Relaxed surfaces of Ti5Si4 (Pnma)

Miller indices refer to the conventional cell with roughly a = 6.5 Å, b = 12.5 Å, c = 6.6 Å. A slab's termination, or an adsorbate's site, needn't be the most stable one. Unless it was free, the lattice is the bulk crystal's, which may come from another functional.

A (010) slab (16 Si and 20 Ti atoms), relaxed in r2SCAN:
36
Lattice="6.4884 0 0 0 6.6197 0 0 0 26.3762" pbc="T T F"
Si 2.077 3.332 7.397
Si 5.321 6.597 7.397
Ti 3.252 1.222 8.29
Ti 0.008 2.088 8.29
Ti 4.208 4.429 8.282
Ti 0.964 5.501 8.282
Si 6.189 4.1 9.952
Si 2.945 5.83 9.952
Si 1.299 0.884 10.071
Si 4.543 2.426 10.071
Ti 2.141 3.315 10.078
Ti 5.385 6.614 10.078
Ti 4.25 4.487 11.591
Ti 1.006 5.442 11.591
Ti 3.229 1.163 11.951
Ti 6.473 2.147 11.951
Si 2.107 3.519 12.717
Si 5.351 6.41 12.717
Si 1.137 0.21 13.659
Si 4.381 3.1 13.659
Ti 0.015 4.472 14.425
Ti 3.259 5.457 14.425
Ti 5.482 1.177 14.786
Ti 2.238 2.133 14.786
Ti 1.103 0.005 16.298
Ti 4.347 3.305 16.298
Si 1.945 4.194 16.305
Si 5.189 5.736 16.305
Si 3.543 0.79 16.424
Si 0.299 2.52 16.424
Ti 5.525 1.119 18.094
Ti 2.281 2.191 18.094
Ti 6.48 4.532 18.086
Ti 3.236 5.397 18.086
Si 1.167 0.023 18.979
Si 4.411 3.287 18.979

A (101) slab (48 Si and 60 Ti atoms), relaxed in r2SCAN:
108
Lattice="9.2693 0 0 0 12.6384 0 0 0 29.2286" pbc="T T F"
Si 1.625 3.16 7.392
Si 7.106 3.16 8.217
Si 4.728 3.16 8.341
Ti 9.102 1.708 8.445
Ti 9.102 4.612 8.445
Ti 2.996 1.285 8.707
Ti 2.996 5.034 8.707
Si 4.999 6.932 8.891
Ti 7.512 7.364 8.902
Ti 7.512 11.594 8.902
Si 4.999 12.025 8.891
Ti 5.28 9.479 9.143
Si 0.85 6.805 9.151
Ti 0.707 9.479 9.225
Si 0.85 12.152 9.151
Si 1.501 3.16 9.768
Ti 6.036 1.519 9.863
Ti 6.036 4.8 9.863
Ti 2.938 7.941 9.965
Ti 2.938 11.016 9.965
Si 7.6 9.479 10.225
Si 8.226 0.571 10.677
Ti 8.418 3.16 10.727
Si 8.226 5.749 10.677
Ti 3.821 3.16 10.79
Si 3.906 0.439 10.991
Si 3.906 5.88 10.991
Ti 1.434 1.2 11.503
Ti 1.434 5.12 11.503
Ti 6.073 7.537 11.474
Ti 9.247 7.885 11.483
Si 4.293 9.479 11.538
Ti 9.247 11.073 11.483
Ti 6.073 11.42 11.474
Si 1.897 9.479 11.617
Si 6.201 3.16 11.904
Si 7.607 9.479 12.61
Si 0.244 3.16 13.034
Si 2.602 3.16 12.992
Ti 7.725 1.233 13.138
Ti 4.554 1.598 13.076
Ti 4.554 4.721 13.076
Ti 7.725 5.086 13.138
Ti 3.108 7.543 13.104
Ti 3.108 11.414 13.104
Si 0.626 6.802 13.642
Si 0.626 12.155 13.642
Ti 0.729 9.479 13.838
Ti 5.389 9.479 13.863
Si 5.584 6.801 13.967
Si 5.584 12.156 13.967
Si 6.225 3.16 14.32
Ti 7.727 7.908 14.547
Ti 7.727 11.049 14.547
Ti 1.542 1.589 14.682
Ti 1.542 4.73 14.682
Si 3.044 9.479 14.909
Si 3.685 0.482 15.261
Si 3.685 5.837 15.261
Ti 3.88 3.16 15.366
Ti 8.54 3.16 15.391
Si 8.644 0.483 15.586
Si 8.644 5.836 15.586
Ti 6.161 1.224 16.125
Ti 6.161 5.095 16.125
Ti 1.544 7.552 16.09
Ti 1.544 11.405 16.09
Ti 4.715 7.917 16.152
Si 6.668 9.479 16.237
Si 9.025 9.479 16.194
Ti 4.715 11.04 16.152
Si 1.662 3.16 16.618
Si 3.068 9.479 17.325
Si 7.373 3.16 17.612
Ti 0.022 1.565 17.746
Si 4.976 3.16 17.69
Ti 0.022 4.754 17.746
Ti 7.836 7.519 17.726
Ti 7.836 11.439 17.726
Ti 3.196 1.218 17.755
Ti 3.196 5.101 17.755
Si 5.363 6.758 18.237
Si 5.363 12.199 18.237
Ti 5.448 9.479 18.439
Ti 0.852 9.479 18.502
Si 1.043 6.89 18.551
Si 1.043 12.068 18.551
Si 1.67 3.16 19.004
Ti 6.331 1.622 19.263
Ti 6.331 4.697 19.263
Ti 3.234 7.839 19.365
Ti 3.234 11.119 19.365
Si 7.768 9.479 19.46
Ti 8.562 3.16 20.004
Si 8.419 0.486 20.078
Ti 3.989 3.16 20.085
Si 8.419 5.833 20.078
Si 4.27 0.613 20.337
Ti 1.757 1.045 20.326
Ti 1.757 5.274 20.326
Si 4.27 5.706 20.337
Ti 6.274 7.604 20.521
Ti 6.274 11.354 20.521
Ti 0.167 8.027 20.783
Ti 0.167 10.931 20.783
Si 4.541 9.479 20.887
Si 2.163 9.479 21.012
Si 7.644 9.479 21.836

A (031) slab (48 Si and 60 Ti atoms), relaxed in r2SCAN:
108
Lattice="6.4884 0 0 0 23.5396 0 0 0 24.9987" pbc="T T F"
Ti 4.258 0.822 7.373
Ti 5.474 12.592 7.373
Si 5.278 3.134 7.582
Si 5.255 9.819 7.579
Si 4.454 14.904 7.582
Si 4.477 21.589 7.579
Ti 0.893 1.74 7.954
Ti 1.065 10.705 8.038
Ti 2.352 13.51 7.954
Ti 2.179 22.475 8.038
Si 4.487 5.951 8.325
Si 3.521 11.24 8.299
Si 5.246 17.721 8.325
Si 6.212 23.009 8.299
Ti 6.269 7.761 8.767
Ti 3.463 19.531 8.767
Ti 3.258 3.629 9.098
Ti 6.475 15.399 9.098
Si 2.157 6.036 9.185
Ti 3.409 8.636 9.221
Si 1.088 17.806 9.185
Ti 6.324 20.406 9.221
Si 2.903 1.041 9.398
Si 0.341 12.811 9.398
Ti 6.471 4.501 9.49
Ti 3.262 16.271 9.49
Ti 5.372 1.659 9.865
Ti 4.361 13.429 9.865
Ti 5.441 10.808 10.016
Ti 4.291 22.578 10.016
Si 1.147 9.409 10.336
Si 2.097 21.179 10.336
Si 1.267 2.448 10.39
Si 1.977 14.218 10.39
Ti 2.284 11.62 10.501
Ti 0.961 23.39 10.501
Ti 4.294 6.287 10.841
Ti 5.439 18.057 10.841
Si 5.372 8.528 11.077
Si 4.36 20.298 11.077
Si 4.574 3.683 11.248
Si 5.158 15.453 11.248
Ti 1.077 7.107 11.316
Ti 2.167 18.877 11.316
Ti 2.184 4.502 11.612
Ti 1.061 16.272 11.612
Si 5.339 0.079 12.002
Si 4.393 11.848 12.002
Ti 3.214 1.625 12.087
Si 6.239 5.116 12.059
Ti 0.03 13.395 12.087
Si 3.493 16.886 12.059
Ti 3.225 9.315 12.318
Ti 0.019 21.085 12.318
Ti 6.47 2.455 12.68
Ti 3.263 14.225 12.68
Si 2.995 6.654 12.939
Ti 6.459 10.145 12.911
Si 0.249 18.423 12.939
Ti 3.274 21.915 12.911
Si 2.095 11.691 12.997
Si 1.149 23.461 12.997
Ti 5.428 7.267 13.386
Ti 4.305 19.037 13.386
Ti 4.321 4.663 13.682
Ti 5.411 16.433 13.682
Si 1.33 8.087 13.751
Si 1.914 19.857 13.751
Si 2.128 3.242 13.921
Si 1.116 15.012 13.921
Ti 1.049 5.483 14.158
Ti 2.195 17.253 14.158
Ti 5.528 0.15 14.498
Ti 4.205 11.92 14.498
Si 4.511 9.321 14.609
Si 5.221 21.091 14.609
Si 4.391 2.361 14.662
Si 5.341 14.131 14.662
Ti 2.197 0.961 14.983
Ti 1.047 12.731 14.983
Ti 2.128 10.11 15.134
Ti 1.116 21.88 15.134
Ti 3.226 7.268 15.508
Ti 0.018 19.038 15.508
Si 6.148 10.729 15.601
Si 3.585 22.499 15.601
Ti 0.165 3.134 15.777
Si 5.401 5.734 15.813
Ti 3.08 14.903 15.777
Si 4.332 17.503 15.813
Ti 0.014 8.141 15.901
Ti 3.23 19.91 15.901
Ti 3.025 4.009 16.232
Ti 0.219 15.778 16.232
Si 0.276 0.53 16.699
Si 1.242 5.819 16.673
Si 2.968 12.3 16.699
Si 2.002 17.589 16.673
Ti 4.309 1.064 16.961
Ti 4.137 10.03 17.045
Ti 5.423 12.834 16.961
Ti 5.596 21.8 17.045
Si 2.011 1.951 17.42
Si 2.034 8.635 17.417
Si 1.233 13.721 17.42
Si 1.21 20.405 17.417
Ti 1.014 10.948 17.625
Ti 2.23 22.717 17.625

A (021) slab (48 Si and 60 Ti atoms), relaxed in r2SCAN:
108
Lattice="6.4884 0 0 0 18.3033 0 0 0 27.431" pbc="T T F"
Si 0.204 8.561 7.32
Si 4.511 17.245 7.345
Si 5.259 13.46 7.411
Ti 4.267 1.645 7.641
Ti 5.671 6.354 7.691
Ti 6.426 11.144 7.709
Si 1.222 4.797 7.933
Ti 4.328 8.957 8.011
Ti 2.227 18.027 8.001
Si 5.437 3.872 8.226
Ti 3.418 15.089 8.204
Si 6.244 0.159 8.314
Ti 2.084 7.086 8.295
Ti 3.282 11.886 8.336
Si 1.125 13.414 8.27
Ti 1.016 2.34 8.385
Si 1.946 9.644 8.521
Ti 6.341 15.831 8.798
Si 2.981 1.62 9.744
Ti 3.241 4.367 9.675
Si 4.329 6.946 9.695
Si 5.156 10.601 9.748
Ti 5.463 13.238 9.936
Ti 4.308 17.808 9.935
Si 2.102 16.396 10.067
Ti 5.42 2.139 10.233
Ti 0.044 8.399 10.176
Ti 1.075 11.35 10.293
Ti 6.464 5.094 10.399
Ti 0.997 0.265 10.575
Ti 2.198 13.953 10.597
Si 4.381 15.387 10.592
Si 2.114 6.593 10.753
Si 1.301 2.847 10.923
Ti 3.23 9.121 10.855
Si 3.512 11.844 10.874
Si 4.546 3.877 11.928
Ti 0.03 15.916 11.974
Si 5.35 0.19 12.056
Si 0.262 13.214 12.07
Ti 4.282 6.472 12.188
Ti 5.471 11.084 12.285
Si 1.131 9.639 12.357
Ti 3.215 1.68 12.482
Ti 2.172 4.592 12.571
Ti 4.316 13.687 12.602
Ti 3.251 16.637 12.656
Si 5.348 8.642 12.752
Ti 1.022 7.214 12.911
Ti 2.185 11.809 12.955
Si 1.12 18.148 13.034
Si 6.226 5.086 13.093
Ti 6.48 2.386 13.163
Si 1.949 14.406 13.209
Si 5.193 15.444 14.222
Si 2.982 6.46 14.338
Ti 3.236 9.16 14.268
Si 4.364 11.701 14.397
Ti 4.266 4.332 14.52
Ti 5.429 18.04 14.476
Si 2.104 2.903 14.679
Ti 0.007 13.212 14.775
Ti 1.072 16.162 14.829
Ti 5.416 6.954 14.86
Ti 6.459 9.866 14.949
Ti 2.226 0.462 15.146
Si 4.376 1.907 15.074
Ti 1.038 5.073 15.243
Si 2.106 11.356 15.375
Si 3.507 16.635 15.361
Si 1.302 7.669 15.503
Ti 3.275 13.933 15.457
Si 4.546 8.698 16.508
Ti 6.475 2.424 16.576
Si 0.268 18.005 16.557
Si 5.359 4.952 16.678
Si 1.137 14.462 16.839
Ti 5.442 15.896 16.834
Ti 4.242 11.281 16.856
Ti 3.22 6.452 17.032
Ti 4.319 0.196 17.138
Ti 2.176 9.406 17.198
Ti 3.288 3.147 17.255
Si 5.346 13.453 17.364
Ti 1.064 12.041 17.496
Ti 2.218 16.612 17.495
Si 1.912 0.945 17.683
Si 1.085 4.6 17.736
Si 6.225 9.926 17.687
Ti 6.486 7.179 17.756
Ti 3.097 14.018 18.633
Si 5.19 1.902 18.91
Ti 4.26 9.206 19.046
Ti 5.328 4.46 19.136
Si 3 11.387 19.117
Ti 0.038 17.963 19.095
Si 2.193 7.674 19.205
Ti 0.174 14.76 19.227
Si 4.369 16.435 19.161
Ti 1.084 2.589 19.42
Ti 5.471 11.822 19.43
Si 4.466 6.749 19.498
Ti 3.181 0.402 19.722
Ti 2.427 5.192 19.74
Ti 1.023 9.9 19.79
Si 2.015 16.389 20.02
Si 3.448 2.985 20.111
Si 1.266 12.604 20.086

A (120) slab (48 Si and 60 Ti atoms), relaxed in r2SCAN:
108
Lattice="6.6197 0 0 0 18.1142 0 0 0 27.9217" pbc="T T F"
Si 2.558 15.867 7.172
Ti 1.26 17.892 7.588
Si 2.938 1.478 7.742
Ti 2.331 13.295 7.654
Ti 0.052 15.421 7.836
Si 1.004 6.176 8.035
Ti 1.242 3.371 8.3
Si 3.234 11.012 8.302
Ti 5.339 12.46 8.339
Si 6.133 9.779 8.384
Si 4.269 14.821 8.426
Ti 3.33 5.572 8.651
Ti 4.353 17.544 8.699
Ti 1.918 8.463 8.81
Si 6.418 1.298 8.992
Ti 4.447 2.849 9.048
Si 5.858 4.931 8.968
Ti 5.55 7.425 8.958
Si 0.707 13.647 9.528
Ti 1.137 11.115 9.795
Ti 2.163 15.67 9.774
Si 0.19 17.179 9.827
Ti 3.3 13.065 10.172
Ti 2.154 1.052 10.359
Si 2.425 3.905 10.383
Ti 4.453 10.135 10.422
Si 3.571 7.465 10.49
Si 0.142 8.846 10.623
Ti 1.155 6.161 10.819
Si 5.694 12.46 10.85
Ti 5.443 15.171 10.813
Ti 6.615 3.233 10.904
Ti 4.523 5.158 11.192
Ti 5.462 0.597 11.29
Si 3.531 17.154 11.268
Si 4.051 2.649 11.526
Si 2.566 11.31 11.878
Ti 2.158 8.79 12.102
Ti 1.149 13.35 12.079
Si 3.097 14.879 12.119
Ti 0.011 10.744 12.474
Si 0.927 1.532 12.602
Ti 5.449 7.796 12.594
Ti 1.171 16.882 12.554
Si 6.403 5.115 12.813
Si 3.093 6.467 12.806
Ti 2.148 3.818 13.097
Si 4.227 10.108 13.081
Ti 4.465 12.852 13.126
Ti 3.339 0.903 13.22
Si 6.404 14.84 13.521
Ti 5.474 2.805 13.554
Ti 4.471 16.392 13.552
Si 5.9 0.313 13.775
Si 0.72 8.983 14.147
Ti 1.146 6.491 14.368
Ti 2.149 11.018 14.369
Si 0.216 12.571 14.401
Ti 3.281 8.393 14.702
Ti 4.472 5.478 14.824
Ti 2.155 14.558 14.795
Si 2.393 17.303 14.841
Si 3.527 2.829 15.116
Si 0.217 4.181 15.108
Ti 1.171 1.5 15.327
Si 5.692 7.764 15.32
Ti 5.449 10.529 15.367
Ti 6.608 16.666 15.447
Ti 4.462 0.506 15.82
Si 3.522 12.531 15.803
Ti 5.47 14.061 15.842
Si 4.054 16.101 16.044
Si 2.569 6.648 16.396
Ti 1.157 8.699 16.632
Ti 2.096 4.138 16.729
Si 3.088 10.256 16.654
Ti 0.005 6.063 17.018
Ti 5.464 3.135 17.102
Ti 1.177 12.239 17.109
Si 0.926 14.951 17.072
Si 6.478 0.451 17.299
Si 3.049 1.831 17.432
Si 4.195 5.391 17.538
Ti 2.167 17.276 17.499
Ti 4.465 8.245 17.563
Ti 3.32 14.345 17.75
Si 6.429 10.232 18.095
Ti 4.457 11.74 18.148
Ti 5.483 16.295 18.126
Si 5.912 13.764 18.394
Ti 2.173 6.448 18.874
Si 0.201 7.998 18.929
Ti 1.07 1.871 18.964
Si 0.762 4.365 18.953
Ti 4.702 0.833 19.111
Ti 2.267 9.867 19.222
Ti 3.289 3.725 19.27
Si 2.351 12.589 19.496
Si 0.486 17.632 19.537
Ti 5.377 5.925 19.622
Ti 1.281 14.95 19.583
Si 3.386 16.398 19.62
Si 5.616 3.121 19.887
Ti 6.567 11.99 20.086
Si 3.682 7.818 20.18
Ti 5.359 9.518 20.333
Ti 4.289 14.115 20.268
Si 4.062 11.544 20.749

A (301) slab (80 Si and 100 Ti atoms), relaxed in r2SCAN:
180
Lattice="12.6384 0 0 0 20.8922 0 0 0 23.9246" pbc="T T F"
Si 3.16 0.338 7.347
Si 9.479 13.889 7.332
Ti 7.855 7.81 7.536
Ti 11.103 7.81 7.536
Si 9.479 2.542 7.581
Ti 1.659 11.197 7.558
Ti 4.66 11.197 7.558
Ti 3.16 6.517 7.729
Si 9.479 17.984 7.742
Si 3.16 3.77 7.772
Ti 7.602 4.382 7.794
Ti 11.356 4.382 7.794
Si 3.16 9.147 7.788
Si 6.894 10.116 7.842
Si 12.064 10.116 7.842
Ti 3.16 17.074 7.794
Ti 9.479 20.559 7.787
Si 6.789 20.826 7.847
Si 12.169 20.826 7.847
Si 0.423 6.401 7.93
Si 5.897 6.401 7.93
Ti 9.479 10.206 7.85
Ti 1.086 14.738 7.88
Ti 5.233 14.738 7.88
Si 0.498 17.234 7.859
Si 5.821 17.234 7.859
Si 3.16 13.098 8.135
Ti 7.961 15.864 8.121
Ti 10.997 15.864 8.121
Si 9.479 5.945 8.265
Ti 1.597 19.48 8.254
Ti 4.722 19.48 8.254
Ti 1.349 1.878 8.41
Ti 4.97 1.878 8.41
Ti 7.55 12.575 8.505
Ti 11.407 12.575 8.505
Ti 7.984 1.458 9.397
Ti 10.973 1.458 9.397
Si 9.479 7.998 9.413
Ti 1.163 8.437 9.427
Ti 5.157 8.437 9.427
Si 3.16 15.121 9.417
Ti 1.601 4.913 9.515
Ti 4.719 4.913 9.515
Ti 7.54 18.82 9.486
Ti 11.417 18.82 9.486
Ti 3.16 10.828 9.793
Ti 9.479 3.86 9.881
Si 0.495 11.039 9.874
Si 5.824 11.039 9.874
Si 9.479 11.76 9.926
Si 6.833 14.543 9.905
Si 12.124 14.543 9.905
Si 9.479 16.968 9.882
Si 3.16 18.44 9.907
Ti 3.16 0.29 9.953
Si 3.16 2.865 9.984
Si 6.737 3.526 9.981
Si 12.221 3.526 9.981
Ti 9.479 14.32 9.991
Si 0.428 0.113 10.08
Si 5.891 0.113 10.08
Ti 7.545 6.204 10.241
Ti 11.413 6.204 10.241
Si 3.16 6.728 10.232
Ti 7.905 9.718 10.222
Ti 11.052 9.718 10.222
Ti 1.589 13.238 10.268
Ti 4.73 13.238 10.268
Ti 1.208 16.618 10.343
Ti 5.111 16.618 10.343
Si 9.479 20.386 10.354
Si 3.16 8.799 11.353
Si 9.479 1.63 11.451
Ti 1.251 2.106 11.626
Ti 5.068 2.106 11.626
Ti 7.541 12.578 11.642
Ti 11.416 12.578 11.642
Ti 7.932 16.026 11.675
Ti 11.026 16.026 11.675
Ti 1.605 19.491 11.653
Ti 4.714 19.491 11.653
Si 6.804 8.173 11.797
Si 12.154 8.173 11.797
Ti 3.16 4.515 11.925
Si 0.499 4.706 11.928
Si 5.82 4.706 11.928
Si 9.479 5.463 11.859
Ti 9.479 8.008 11.942
Si 3.16 12.229 11.92
Si 9.479 10.678 12.005
Ti 3.16 14.899 11.983
Si 6.818 18.201 11.997
Si 12.139 18.201 11.997
Ti 9.479 18.392 12
Si 0.484 14.734 12.128
Si 5.835 14.734 12.128
Si 3.16 17.445 12.066
Ti 1.613 6.881 12.25
Ti 4.706 6.881 12.25
Ti 7.924 3.416 12.271
Ti 11.034 3.416 12.271
Ti 1.222 10.329 12.283
Ti 5.097 10.329 12.283
Ti 7.57 20.802 12.299
Ti 11.387 20.802 12.299
Si 3.16 0.385 12.474
Si 9.479 14.109 12.572
Si 3.16 2.521 13.57
Ti 7.527 6.289 13.582
Ti 11.43 6.289 13.582
Ti 7.908 9.669 13.656
Ti 11.049 9.669 13.656
Ti 1.586 13.19 13.703
Ti 4.733 13.19 13.703
Si 9.479 16.179 13.693
Ti 1.226 16.704 13.684
Ti 5.093 16.704 13.684
Si 6.747 1.902 13.844
Si 12.211 1.902 13.844
Ti 3.16 8.587 13.934
Si 0.418 19.381 13.944
Si 5.901 19.381 13.944
Si 9.479 20.042 13.94
Ti 9.479 1.725 13.972
Si 9.479 4.467 14.017
Si 3.16 5.939 14.042
Si 0.514 8.365 14.019
Si 5.805 8.365 14.019
Si 3.16 11.147 13.999
Ti 3.16 19.047 14.043
Si 6.814 11.868 14.051
Si 12.144 11.868 14.051
Ti 9.479 12.079 14.131
Ti 1.221 4.087 14.439
Ti 5.098 4.087 14.439
Ti 7.92 17.995 14.41
Ti 11.038 17.995 14.41
Ti 1.665 0.557 14.527
Ti 4.654 0.557 14.527
Si 9.479 7.787 14.508
Ti 7.482 14.471 14.498
Ti 11.476 14.471 14.498
Si 3.16 14.909 14.512
Ti 1.231 10.332 15.42
Ti 5.088 10.332 15.42
Ti 7.668 0.137 15.515
Ti 11.289 0.137 15.515
Ti 7.917 3.427 15.671
Ti 11.041 3.427 15.671
Si 3.16 16.962 15.659
Ti 1.641 7.043 15.804
Ti 4.678 7.043 15.804
Si 9.479 9.809 15.79
Ti 7.405 8.169 16.045
Ti 11.553 8.169 16.045
Si 6.742 16.506 15.994
Si 12.216 16.506 15.994
Si 0.469 2.082 16.077
Si 5.85 2.082 16.077
Ti 3.16 2.348 16.137
Si 6.817 5.673 16.066
Si 12.14 5.673 16.066
Ti 9.479 5.834 16.13
Ti 3.16 12.701 16.074
Si 0.574 12.791 16.082
Si 5.745 12.791 16.082
Si 9.479 13.761 16.137
Ti 1.283 18.526 16.131
Ti 5.036 18.526 16.131
Si 3.16 4.924 16.183
Ti 9.479 16.39 16.196
Si 9.479 19.138 16.153
Si 3.16 20.365 16.344
Ti 7.979 11.711 16.367
Ti 10.979 11.711 16.367
Ti 1.535 15.097 16.389
Ti 4.784 15.097 16.389
Si 9.479 1.677 16.578
Si 3.16 9.018 16.592
